Relaxed surfaces of HfW2O8 (P213)

Miller indices refer to the conventional cell with roughly a = 9.2 Å. A slab's termination, or an adsorbate's site, needn't be the most stable one. Unless it was free, the lattice is the bulk crystal's, which may come from another functional.

A (100) slab (8 Hf, 64 O and 16 W atoms), relaxed in PBEsol:
88
Lattice="9.1688 0 0 0 9.1688 0 0 0 34.1677" pbc="T T F"
O 1.056 6.305 7.567
O 3.995 0.714 7.744
O 2.806 7.866 9.021
W 1.578 6.588 9.164
W 3.512 0.701 9.376
O 1.668 0.902 9.709
O 2.681 5.179 9.745
O 3.977 2.483 9.809
O 0.064 5.089 10.048
O 0.391 7.718 10.031
O 6.421 4.118 10.398
Hf 4.356 4.357 10.359
O 5.01 6.398 10.402
O 4.687 9.007 10.453
O 7.253 8.872 10.598
Hf 0.008 0.392 10.678
O 8.569 2.446 10.767
W 8.112 4.182 11.04
W 6.065 7.608 11.247
O 7.284 6.36 11.611
O 4.014 4.052 12.277
O 2.193 2.005 12.355
O 0.43 8.968 12.544
O 8.467 4.246 12.832
O 5.458 8.067 12.918
W 3.184 2.898 13.433
O 4.192 1.532 14.107
O 0.477 6.437 14.086
W 0.982 8.148 14.05
O 2.761 8.256 14.214
O 1.89 3.718 14.409
Hf 9.16 4.456 14.728
Hf 4.747 8.794 14.677
O 4.534 4.132 14.879
O 6.616 0.25 15.22
O 8.696 2.533 15.275
O 0.204 9.005 15.344
O 7.251 4.961 15.455
O 5.093 6.88 15.494
W 5.514 5.177 15.875
W 7.694 1.339 16.207
O 0.713 5.177 16.504
O 4.037 0.26 16.576
O 6.545 2.398 16.922
O 2.624 6.983 17.246
O 5.132 4.844 17.592
O 8.456 0.592 17.664
W 1.475 5.923 17.96
W 3.654 0.593 18.292
O 1.918 0.376 18.713
O 4.076 2.295 18.674
O 8.964 4.421 18.824
O 2.553 4.834 18.948
O 0.472 7.118 18.893
O 4.634 8.716 19.289
Hf 0.009 9.04 19.44
Hf 4.422 4.209 19.49
O 7.279 8.302 19.759
O 6.408 3.671 19.954
O 8.691 1.852 20.082
W 8.187 3.563 20.118
O 4.976 6.116 20.061
W 5.985 7.482 20.735
O 3.711 3.482 21.249
O 0.702 8.83 21.336
O 8.738 4.383 21.624
O 6.976 6.59 21.813
O 5.155 8.636 21.891
O 1.885 1.776 22.557
W 3.104 3.024 22.92
W 1.057 8.766 23.128
O 0.6 7.031 23.401
Hf 9.161 4.977 23.489
O 1.916 4.287 23.57
O 4.481 4.422 23.715
O 4.159 1.813 23.766
O 2.748 8.702 23.77
Hf 4.813 8.942 23.809
O 9.104 0.505 24.12
O 8.777 3.133 24.137
O 6.488 0.595 24.423
O 5.192 7.067 24.358
O 7.5 5.486 24.458
W 5.657 5.286 24.792
W 7.591 2.003 25.004
O 6.363 3.282 25.147
O 5.174 5.299 26.424
O 8.113 1.72 26.601

A (100) slab (12 Hf, 96 O and 24 W atoms), relaxed in PBEsol:
132
Lattice="9.1688 0 0 0 9.1688 0 0 0 43.3365" pbc="T T F"
O 1.04 6.376 7.546
O 3.962 0.791 7.716
O 2.805 7.926 8.991
W 1.583 6.645 9.138
W 3.513 0.769 9.358
O 1.68 0.948 9.741
O 2.692 5.233 9.695
O 3.985 2.545 9.795
O 0.062 5.129 10.027
O 0.405 7.76 10.039
Hf 4.36 4.424 10.344
O 6.427 4.167 10.435
O 5.013 6.457 10.415
O 4.703 9.068 10.41
O 7.266 8.938 10.605
Hf 0.028 0.417 10.718
O 8.585 2.475 10.763
W 8.135 4.207 11.032
W 6.066 7.681 11.253
O 7.281 6.447 11.644
O 3.951 4.114 12.246
O 2.138 2.049 12.405
O 0.413 8.936 12.583
O 8.525 4.307 12.81
O 5.438 8.174 12.906
W 3.163 2.967 13.434
O 4.201 1.627 14.109
W 0.997 8.189 14.112
O 0.533 6.465 14.229
O 2.77 8.367 14.213
O 1.905 3.787 14.453
Hf 9.167 4.486 14.733
Hf 4.741 8.894 14.674
O 4.51 4.212 14.822
O 6.634 0.283 15.189
O 8.672 2.557 15.192
O 7.234 5.054 15.3
O 5.078 6.974 15.428
O 0.219 9.089 15.374
W 5.522 5.276 15.765
W 7.682 1.396 16.17
O 4.095 0.327 16.634
O 0.488 4.945 16.683
O 6.519 2.463 16.847
O 2.375 6.88 16.859
O 5.254 4.97 17.501
O 8.429 0.67 17.649
W 1.404 5.919 17.903
W 3.698 0.757 18.333
O 1.962 0.47 18.705
O 4.081 2.479 18.682
O 0.454 7.224 18.744
O 2.686 5.036 18.854
O 0.049 4.591 19.334
Hf 4.556 4.409 19.378
O 4.664 8.936 19.39
Hf 0.033 9.118 19.378
O 6.505 3.785 19.888
O 5.075 6.306 19.934
O 7.317 8.476 19.859
O 8.703 1.866 20.098
W 8.226 3.571 20.34
W 6.052 7.571 20.796
O 3.999 3.95 21.276
O 0.684 8.588 21.277
O 2.129 1.992 21.55
O 7.039 6.577 21.786
O 8.485 4.004 22.06
O 5.17 8.534 22.06
W 3.117 2.986 22.54
W 0.943 8.155 22.996
O 0.466 6.451 23.238
O 4.093 1.722 23.403
O 2.664 8.369 23.449
O 1.852 3.892 23.477
O 4.505 4.351 23.947
O 9.12 0.006 24.002
Hf 9.136 4.534 23.958
Hf 4.613 8.993 23.959
O 6.482 0.452 24.483
O 8.714 2.64 24.592
O 7.207 5.054 24.632
O 5.088 7.064 24.655
W 5.471 5.341 25.004
W 7.765 1.335 25.433
O 0.739 5.255 25.688
O 3.915 0.386 25.835
O 6.794 2.296 26.478
O 2.65 7.048 26.489
O 8.681 0.361 26.653
O 5.074 4.912 26.702
W 1.487 5.98 27.166
W 3.647 0.691 27.571
O 4.091 2.39 27.908
O 1.934 0.469 28.037
O 8.95 4.505 27.963
O 2.535 4.868 28.147
O 0.497 7.141 28.144
O 4.659 8.797 28.515
Hf 0.002 9.071 28.604
Hf 4.428 4.309 28.662
O 7.264 8.372 28.884
O 8.636 1.881 29.107
O 6.399 3.783 29.124
W 8.172 3.605 29.224
O 4.968 6.211 29.227
W 6.006 7.551 29.903
O 3.731 3.589 30.43
O 0.644 8.891 30.527
O 8.756 4.351 30.753
O 7.031 6.633 30.931
O 5.218 8.698 31.09
O 1.888 1.862 31.693
W 3.102 3.097 32.084
W 1.034 8.791 32.304
Hf 9.141 5.002 32.618
O 0.584 7.06 32.574
O 1.903 4.354 32.731
O 4.156 1.873 32.922
O 4.466 4.483 32.927
O 2.742 8.752 32.902
Hf 4.808 9.009 32.992
O 9.106 0.545 33.31
O 8.764 3.175 33.298
O 5.184 7.13 33.541
O 6.476 0.649 33.641
O 7.489 5.532 33.595
W 5.655 5.353 33.979
W 7.586 2.061 34.198
O 6.364 3.342 34.345
O 5.207 5.376 35.621
O 8.129 1.791 35.79

A (111) slab (8 Hf, 64 O and 16 W atoms), relaxed in PBEsol with the first 39 atoms held:
88
Lattice="12.9666 0 0 6.4833 11.2294 0 0 0 27.4167" pbc="T T F"
O 13.013 5.703 11.585
O 11.399 8.337 11.585
O 14.488 8.418 11.585
O 11.15 3.612 12.169
O 17.23 7.85 12.169
O 10.519 10.997 12.169
O 5.539 2.281 12.296
O 8.222 3.657 12.296
O 5.689 5.292 12.296
O 13.947 3.231 12.794
O 8.791 8.765 12.794
O 16.162 10.463 12.794
W 4.535 1.125 13.224
W 9.725 3.366 13.224
W 5.189 6.739 13.224
O 12.967 7.486 13.597
O 9.725 1.725 13.804
O 3.115 1.945 13.804
O 6.61 7.559 13.804
O 5.461 0.5 14.623
W 14.161 3.053 14.588
O 9.803 4.479 14.623
O 4.186 6.25 14.623
W 8.53 8.668 14.588
W 16.208 10.737 14.588
O 6.483 3.743 14.821
O 12.759 3.863 15.16
O 16.208 9.118 15.16
O 9.933 9.478 15.16
O 11.292 0.112 15.277
O 0.934 1.394 15.277
W 12.967 7.486 15.337
O 7.224 9.724 15.277
O 8.204 0.139 15.353
O 2.501 4.055 15.353
O 8.744 7.036 15.353
O 11.542 6.574 15.92
O 14.469 6.709 15.92
O 12.889 9.177 15.92
O 8.582 1.175 7.624
O 3.21 3.21 7.624
O 7.658 6.844 7.624
O 0 0 8.359
W 8.689 1.209 9.329
W 3.186 3.1 9.329
W 7.575 6.92 9.329
O 12.967 7.486 9.504
O 3.153 1.419 9.754
O 10.161 2.021 9.754
O 6.136 7.789 9.754
O 7.281 2.193 10.017
O 4.742 3.828 10.017
O 14.579 3.884 9.98
O 7.427 5.209 10.017
O 9.041 7.891 9.98
O 15.28 10.683 9.98
W 0 0 10.056
O 12.868 1.719 10.633
O 18.011 10.284 10.633
O 8.021 10.456 10.633
Hf 6.483 3.743 10.995
Hf 13.018 3.68 11.176
W 12.967 7.486 11.208
Hf 9.645 9.345 11.176
Hf 16.237 9.434 11.176
Hf 9.795 5.593 16.36
Hf 16.192 5.687 16.36
Hf 12.912 11.18 16.36
W 6.483 3.743 16.525
Hf 0 0 16.598
O 6.498 1.976 16.978
O 4.945 4.614 16.978
O 8.007 4.64 16.978
O 11.037 4.461 17.447
O 16.551 7.328 17.447
O 11.312 10.67 17.447
O 12.666 1.813 17.535
O 18.03 10.062 17.535
O 8.204 10.583 17.535
O 14.143 4.474 17.603
O 9.77 7.974 17.603
O 14.987 10.011 17.603
W 12.63 3.611 17.975
W 16.491 9.132 17.975
W 9.779 9.716 17.975
O 12.539 3.62 19.674
O 16.529 9.049 19.674
O 9.832 9.79 19.674

A (110) slab (8 Hf, 64 O and 16 W atoms), relaxed in PBEsol with the first 54 atoms held:
88
Lattice="9.1688 0 0 0 12.9666 0 0 0 31.4618" pbc="T T F"
O 4.094 4.962 11.802
O 4.028 8.051 11.849
W 3.137 6.483 12.063
O 8.552 7.506 12.371
O 0.49 12.033 12.389
O 3.968 2.219 12.607
O 5.075 10.659 12.589
W 7.721 3.242 12.915
O 8.612 1.674 13.13
O 8.678 4.763 13.176
O 1.877 6.437 13.37
O 4.495 6.483 13.983
Hf 0.017 0 14.134
W 3.67 1.294 14.11
Hf 9.151 6.508 14.11
O 7.024 9.517 14.11
W 6.032 10.92 14.11
O 7.292 12.226 14.063
O 4.674 12.84 14.11
O 1.952 0.794 14.188
O 6.73 3.242 14.318
O 7.216 6.561 14.905
O 0.507 8.3 15.054
O 0.617 11.228 15.132
W 5.499 6.483 15.404
O 4.078 2.297 15.535
O 5.141 10.705 15.678
O 0.556 5.503 15.784
O 8.662 0.944 15.927
W 0.915 9.725 16.058
O 5.201 4.98 16.329
O 5.091 7.908 16.407
O 2.632 9.647 16.557
O 2.145 0 17.144
O 6.537 2.447 17.274
Hf 4.602 3.242 17.327
W 8.254 1.948 17.352
O 0.09 3.368 17.352
O 2.707 3.982 17.398
W 1.447 5.289 17.352
O 2.439 6.691 17.352
Hf 4.567 9.701 17.352
O 9.079 9.725 17.478
O 6.461 9.772 18.092
O 4.028 1.568 18.332
O 4.094 11.446 18.286
W 3.137 0 18.546
O 8.552 1.022 18.855
O 0.49 5.549 18.873
O 5.075 4.176 19.072
O 3.968 8.703 19.091
W 7.721 9.725 19.399
O 8.612 8.157 19.613
O 8.678 11.246 19.659
O 4.174 0.43 7.987
O 0.423 11.909 9.367
O 8.573 7.508 9.519
W 4.152 0.419 9.687
O 3.34 2.257 9.888
O 4.768 11.625 9.992
O 5.578 1.321 10.424
O 6.387 8.955 10.611
O 2.59 10.198 10.649
O 2.153 6.482 10.668
O 2.569 12.838 10.685
W 1.266 11.497 10.79
W 8.138 8.443 10.875
Hf 4.57 9.847 10.902
O 0.006 9.884 10.95
Hf 4.643 3.105 10.986
O 6.677 3.44 11.47
O 2.093 12.768 19.991
Hf 0.058 0.137 20.476
O 4.59 6.324 20.512
Hf 9.154 6.361 20.559
W 3.553 7.765 20.587
W 5.85 4.711 20.671
O 7.153 3.37 20.776
O 7.175 6.011 20.813
O 6.737 9.727 20.794
O 1.803 7.253 20.85
O 0.994 1.921 21.038
O 0.183 4.583 21.47
O 7.924 0.985 21.573
W 8.736 2.823 21.775
O 3.989 8.7 21.942
O 5.008 4.299 22.094
O 8.758 2.811 23.475
